Relaxed crystal structures

Zn2FeV3O11 (P-1), relaxed in HSE06:
{"group": "P-1", "cell": {"a": 6.49, "b": 6.821, "c": 9.901, "alpha": 97.51, "beta": 102.24, "gamma": 100.78}, "sites": [["Zn", "2i", 0.1789, 0.3794, 0.337], ["Zn", "2i", 0.2129, 0.9939, 0.7193], ["Fe", "2i", 0.3074, 0.3232, 0.9969], ["V", "2i", 0.2471, 0.8238, 0.0254], ["V", "2i", 0.3051, 0.9267, 0.3859], ["V", "2i", 0.3237, 0.513, 0.71], ["O", "2i", 0.014, 0.2812, 1.0066], ["O", "2i", 0.1139, 0.0645, 0.3517], ["O", "2i", 0.1512, 0.6777, 0.7198], ["O", "2i", 0.196, 0.6895, 0.3602], ["O", "2i", 0.255, 0.302, 0.7847], ["O", "2i", 0.2851, 0.0257, 0.9379], ["O", "2i", 0.303, 0.4302, 0.5457], ["O", "2i", 0.3448, 0.9198, 0.1936], ["O", "2i", 0.3746, 0.6251, 0.9883], ["O", "2i", 0.3884, 0.9913, 0.5787], ["O", "2i", 0.3987, 0.375, 0.2151]]}

Zn2Al3CrO8 (R-3m), relaxed in HSE06:
{"group": "R-3m", "cell": {"a": 5.729, "c": 14.245}, "sites": [["Zn", "6c", 0, 0, 0.3741], ["Al", "9d", 0.5, 0, 0.5], ["Cr", "3a", 0, 0, 0], ["O", "6c", 0, 0, 0.2361], ["O", "18h", 0.1499, 0.8501, 0.0914]]}

Zn3Mn9O16 (P-4m2), relaxed in HSE06:
{"group": "P-4m2", "cell": {"a": 5.712, "c": 9.369}, "sites": [["Zn", "1a", 0, 0, 0], ["Zn", "2g", 0, 0.5, 0.2489], ["Mn", "1c", 0.5, 0.5, 0.5], ["Mn", "4j", 0.2491, 0, 0.3722], ["Mn", "4k", 0.2497, 0.5, 0.8762], ["O", "4j", 0.2249, 0, 0.621], ["O", "4j", 0.2759, 0, 0.1278], ["O", "4k", 0.2207, 0.5, 0.6344], ["O", "4k", 0.2762, 0.5, 0.1205]]}

ZnMnGeO4 (Pnma), relaxed in HSE06:
{"group": "Pnma", "cell": {"a": 10.706, "b": 6.192, "c": 4.971}, "sites": [["Zn", "4a", 0, 0, 0], ["Mn", "4c", 0.2227, 0.25, 0.4903], ["Ge", "4c", 0.4085, 0.25, 0.931], ["O", "4c", 0.0565, 0.25, 0.7345], ["O", "4c", 0.4111, 0.25, 0.2802], ["O", "8d", 0.1602, 0.5259, 0.2705]]}

ZnMnGeO4 (R-3), relaxed in HSE06:
{"group": "R-3", "cell": {"a": 14.449, "c": 9.732}, "sites": [["Zn", "18f", 0.0175, 0.2086, 0.0838], ["Mn", "18f", 0.0245, 0.2141, 0.4176], ["Ge", "18f", 0.2133, 0.1957, 0.2435], ["O", "18f", 0.1049, 0.2195, 0.2429], ["O", "18f", 0.3282, 0.3221, 0.2454], ["O", "18f", 0.2047, 0.1238, 0.3927], ["O", "18f", 0.2063, 0.1256, 0.0935]]}

ZnNiSi2O6 (C2/c), relaxed in HSE06:
{"group": "C2/c", "cell": {"a": 9.714, "b": 9.077, "c": 5.292, "beta": 110.99}, "sites": [["Zn", "4e", 0, 0.2367, 0.25], ["Ni", "4e", 0, 0.9013, 0.25], ["Si", "8f", 0.1972, 0.4143, 0.7331], ["O", "8f", 0.1199, 0.2574, 0.6296], ["O", "8f", 0.1227, 0.0838, 0.1483], ["O", "8f", 0.1436, 0.4755, 0.9718]]}

ZnMnFe4O8 (F-43m), relaxed in HSE06:
{"group": "F-43m", "cell": {"a": 8.475}, "sites": [["Zn", "4a", 0, 0, 0], ["Mn", "4c", 0.25, 0.25, 0.25], ["Fe", "16e", 0.6247, 0.6247, 0.6247], ["O", "16e", 0.3865, 0.3865, 0.3865], ["O", "16e", 0.8647, 0.8647, 0.8647]]}
